Relaxed structures from a DFT study of N2 adsorbed on Si(100)-(2×1), with one H on each dimer atom

They can include metastable forms and reference structures, such as a clean host or a free molecule. Learned potentials proposed many of the starting structures, and made any amorphous part.

A slab (H24N2Si56), relaxed in r2SCAN+rVV10 with the first 32 atoms held:
82
Lattice="10.8715 0 0 0 10.8715 0 0 0 27" pbc="T T F"
H 0.806 0.806 5.006
H 6.239 0.804 5
H 1.912 1.912 5.006
H 7.35 1.914 5
H 3.524 3.524 5.006
H 8.957 3.522 5
H 4.63 4.63 5.006
H 10.068 4.632 5
H 0.804 6.239 5
H 6.242 6.242 5.006
H 7.348 7.348 5.006
H 1.914 7.35 5
H 3.522 8.957 5
H 8.959 8.959 5.006
H 4.632 10.068 5
H 10.066 10.066 5.006
Si 0 0 5.928
Si 5.436 0 5.928
Si 2.718 2.718 5.928
Si 8.154 2.718 5.928
Si 0 5.436 5.928
Si 5.436 5.436 5.928
Si 2.718 8.154 5.928
Si 8.154 8.154 5.928
Si 4.077 1.359 7.287
Si 9.513 1.359 7.287
Si 1.359 4.077 7.287
Si 6.795 4.077 7.287
Si 4.077 6.795 7.287
Si 9.513 6.795 7.287
Si 1.359 9.513 7.287
Si 6.795 9.513 7.287
Si 8.131 0.023 8.644
Si 5.459 2.696 8.643
Si 10.849 2.741 8.643
Si 8.176 5.413 8.643
Si 2.695 5.46 8.644
Si 0.025 8.131 8.644
Si 5.412 8.177 8.644
Si 2.741 10.847 8.644
Si 1.359 1.357 9.917
Si 4.077 4.079 9.917
Si 6.793 6.795 9.917
Si 9.515 9.513 9.917
Si 6.794 1.359 10.083
Si 9.514 4.078 10.083
Si 1.362 6.798 10.086
Si 4.075 9.51 10.086
Si 2.718 2.718 11.229
Si 5.434 5.438 11.237
Si 8.154 8.154 11.229
Si 0.003 10.869 11.237
Si 8.154 2.718 11.481
Si 0.002 5.438 11.482
Si 2.718 8.154 11.495
Si 5.434 10.87 11.483
Si 9.588 1.284 12.722
Si 3.999 1.435 12.721
Si 1.437 4.001 12.72
Si 6.72 4.152 12.722
Si 4.154 6.718 12.738
Si 9.437 6.872 12.72
Si 6.871 9.435 12.721
Si 1.283 9.59 12.737
Si 2.208 0.518 13.944
Si 0.504 2.217 13.94
Si 4.933 3.22 13.94
Si 3.228 4.919 13.944
Si 7.653 5.939 13.94
Si 5.954 7.643 13.944
Si 10.355 8.664 13.943
Si 8.656 10.368 13.94
H 2.587 0.166 15.343
H 0.127 2.597 15.334
H 5.309 2.841 15.334
H 2.847 5.271 15.342
H 8.033 5.562 15.334
H 5.602 8.023 15.344
H 10.707 8.283 15.342
H 8.277 10.745 15.334
N 2.725 8.157 15.921
N 2.659 8.085 17.009

A slab (H24N2Si56), relaxed in r2SCAN+rVV10 with the first 32 atoms held:
82
Lattice="10.8715 0 0 0 10.8715 0 0 0 27" pbc="T T F"
H 0.806 0.806 5.006
H 6.239 0.804 5
H 1.912 1.912 5.006
H 7.35 1.914 5
H 3.524 3.524 5.006
H 8.957 3.522 5
H 4.63 4.63 5.006
H 10.068 4.632 5
H 0.804 6.239 5
H 6.242 6.242 5.006
H 7.348 7.348 5.006
H 1.914 7.35 5
H 3.522 8.957 5
H 8.959 8.959 5.006
H 4.632 10.068 5
H 10.066 10.066 5.006
Si 0 0 5.928
Si 5.436 0 5.928
Si 2.718 2.718 5.928
Si 8.154 2.718 5.928
Si 0 5.436 5.928
Si 5.436 5.436 5.928
Si 2.718 8.154 5.928
Si 8.154 8.154 5.928
Si 4.077 1.359 7.287
Si 9.513 1.359 7.287
Si 1.359 4.077 7.287
Si 6.795 4.077 7.287
Si 4.077 6.795 7.287
Si 9.513 6.795 7.287
Si 1.359 9.513 7.287
Si 6.795 9.513 7.287
Si 8.131 0.025 8.644
Si 5.46 2.695 8.644
Si 10.847 2.741 8.644
Si 8.177 5.412 8.644
Si 2.696 5.459 8.643
Si 0.023 8.131 8.643
Si 5.413 8.177 8.643
Si 2.741 10.849 8.644
Si 1.357 1.359 9.917
Si 4.079 4.077 9.917
Si 6.794 6.793 9.917
Si 9.513 9.515 9.917
Si 6.797 1.362 10.086
Si 9.51 4.074 10.086
Si 1.358 6.794 10.083
Si 4.078 9.513 10.083
Si 10.869 0.002 11.237
Si 2.718 2.718 11.229
Si 5.438 5.434 11.237
Si 8.154 8.154 11.229
Si 5.438 0.002 11.482
Si 8.154 2.718 11.495
Si 10.87 5.434 11.482
Si 2.718 8.154 11.481
Si 9.589 1.282 12.737
Si 4.001 1.437 12.72
Si 1.435 3.999 12.72
Si 6.718 4.154 12.737
Si 4.152 6.72 12.722
Si 9.435 6.871 12.72
Si 6.872 9.436 12.72
Si 1.284 9.588 12.722
Si 2.216 0.503 13.94
Si 0.517 2.208 13.944
Si 4.918 3.228 13.944
Si 3.219 4.932 13.94
Si 7.644 5.953 13.944
Si 5.939 7.652 13.94
Si 10.368 8.655 13.94
Si 8.664 10.354 13.944
H 2.596 0.127 15.334
H 0.165 2.588 15.343
H 5.27 2.848 15.343
H 2.84 5.309 15.334
H 8.024 5.6 15.343
H 5.563 8.032 15.334
H 10.745 8.275 15.334
H 8.284 10.705 15.343
N 8.154 2.717 15.92
N 8.145 2.704 17.013

A slab (H24N2Si56), relaxed in r2SCAN+rVV10 with the first 32 atoms held:
82
Lattice="10.8715 0 0 0 10.8715 0 0 0 27" pbc="T T F"
H 0.806 0.806 5.006
H 6.239 0.804 5
H 1.912 1.912 5.006
H 7.35 1.914 5
H 3.524 3.524 5.006
H 8.957 3.522 5
H 4.63 4.63 5.006
H 10.068 4.632 5
H 0.804 6.239 5
H 6.242 6.242 5.006
H 7.348 7.348 5.006
H 1.914 7.35 5
H 3.522 8.957 5
H 8.959 8.959 5.006
H 4.632 10.068 5
H 10.066 10.066 5.006
Si 0 0 5.928
Si 5.436 0 5.928
Si 2.718 2.718 5.928
Si 8.154 2.718 5.928
Si 0 5.436 5.928
Si 5.436 5.436 5.928
Si 2.718 8.154 5.928
Si 8.154 8.154 5.928
Si 4.077 1.359 7.287
Si 9.513 1.359 7.287
Si 1.359 4.077 7.287
Si 6.795 4.077 7.287
Si 4.077 6.795 7.287
Si 9.513 6.795 7.287
Si 1.359 9.513 7.287
Si 6.795 9.513 7.287
Si 8.131 0.025 8.644
Si 5.46 2.695 8.644
Si 10.847 2.741 8.644
Si 8.177 5.412 8.644
Si 2.696 5.459 8.643
Si 0.023 8.131 8.644
Si 5.413 8.177 8.643
Si 2.741 10.849 8.643
Si 1.357 1.359 9.917
Si 4.079 4.077 9.917
Si 6.795 6.793 9.917
Si 9.513 9.515 9.917
Si 6.798 1.362 10.086
Si 9.51 4.075 10.086
Si 1.359 6.794 10.083
Si 4.078 9.514 10.083
Si 10.869 0.003 11.236
Si 2.718 2.718 11.229
Si 5.438 5.434 11.236
Si 8.154 8.154 11.229
Si 5.438 0.002 11.482
Si 8.154 2.718 11.495
Si 10.87 5.434 11.483
Si 2.718 8.154 11.481
Si 9.59 1.282 12.737
Si 4.001 1.437 12.72
Si 1.435 3.999 12.721
Si 6.718 4.154 12.737
Si 4.152 6.72 12.722
Si 9.435 6.871 12.721
Si 6.872 9.437 12.72
Si 1.284 9.588 12.722
Si 2.217 0.503 13.94
Si 0.518 2.208 13.944
Si 4.918 3.228 13.944
Si 3.22 4.933 13.94
Si 7.643 5.954 13.944
Si 5.939 7.652 13.94
Si 10.368 8.656 13.94
Si 8.664 10.354 13.943
H 2.596 0.126 15.334
H 0.165 2.588 15.343
H 5.271 2.848 15.343
H 2.841 5.309 15.334
H 8.023 5.601 15.344
H 5.562 8.032 15.334
H 10.745 8.277 15.334
H 8.284 10.707 15.342
N 8.155 2.725 15.924
N 8.152 2.714 17.016

A slab (H24N2Si56), relaxed in r2SCAN+rVV10 with the first 32 atoms held:
82
Lattice="10.8715 0 0 0 10.8715 0 0 0 27" pbc="T T F"
H 0.806 0.806 5.006
H 6.239 0.804 5
H 1.912 1.912 5.006
H 7.35 1.914 5
H 3.524 3.524 5.006
H 8.957 3.522 5
H 4.63 4.63 5.006
H 10.068 4.632 5
H 0.804 6.239 5
H 6.242 6.242 5.006
H 7.348 7.348 5.006
H 1.914 7.35 5
H 3.522 8.957 5
H 8.959 8.959 5.006
H 4.632 10.068 5
H 10.066 10.066 5.006
Si 0 0 5.928
Si 5.436 0 5.928
Si 2.718 2.718 5.928
Si 8.154 2.718 5.928
Si 0 5.436 5.928
Si 5.436 5.436 5.928
Si 2.718 8.154 5.928
Si 8.154 8.154 5.928
Si 4.077 1.359 7.287
Si 9.513 1.359 7.287
Si 1.359 4.077 7.287
Si 6.795 4.077 7.287
Si 4.077 6.795 7.287
Si 9.513 6.795 7.287
Si 1.359 9.513 7.287
Si 6.795 9.513 7.287
Si 8.13 0.024 8.643
Si 5.459 2.695 8.644
Si 10.849 2.741 8.644
Si 8.178 5.412 8.643
Si 2.695 5.459 8.644
Si 0.024 8.13 8.643
Si 5.413 8.178 8.643
Si 2.741 10.849 8.644
Si 1.36 1.36 9.919
Si 4.076 4.076 9.918
Si 6.795 6.795 9.915
Si 9.512 9.512 9.915
Si 6.794 1.359 10.085
Si 9.514 4.077 10.085
Si 1.359 6.794 10.085
Si 4.077 9.514 10.085
Si -0.001 -0.001 11.229
Si 2.718 2.718 11.239
Si 5.437 5.437 11.229
Si 8.154 8.154 11.232
Si 5.435 0.001 11.488
Si 8.154 2.718 11.484
Si 0.002 5.435 11.488
Si 2.718 8.154 11.484
Si 9.589 1.281 12.721
Si 4 1.437 12.733
Si 1.437 4 12.733
Si 6.718 4.155 12.721
Si 4.155 6.718 12.722
Si 9.436 6.872 12.725
Si 6.872 9.436 12.725
Si 1.281 9.59 12.721
Si 2.208 0.503 13.947
Si 0.504 2.207 13.946
Si 4.933 3.229 13.947
Si 3.229 4.932 13.947
Si 7.646 5.943 13.942
Si 5.943 7.646 13.943
Si 10.365 8.662 13.942
Si 8.662 10.365 13.942
H 2.581 0.107 15.336
H 0.108 2.581 15.336
H 5.329 2.855 15.337
H 2.855 5.327 15.337
H 8.023 5.564 15.336
H 5.564 8.023 15.336
H 10.744 8.285 15.337
H 8.285 10.744 15.337
N 2.72 2.705 16.937
N 2.619 2.696 18.025
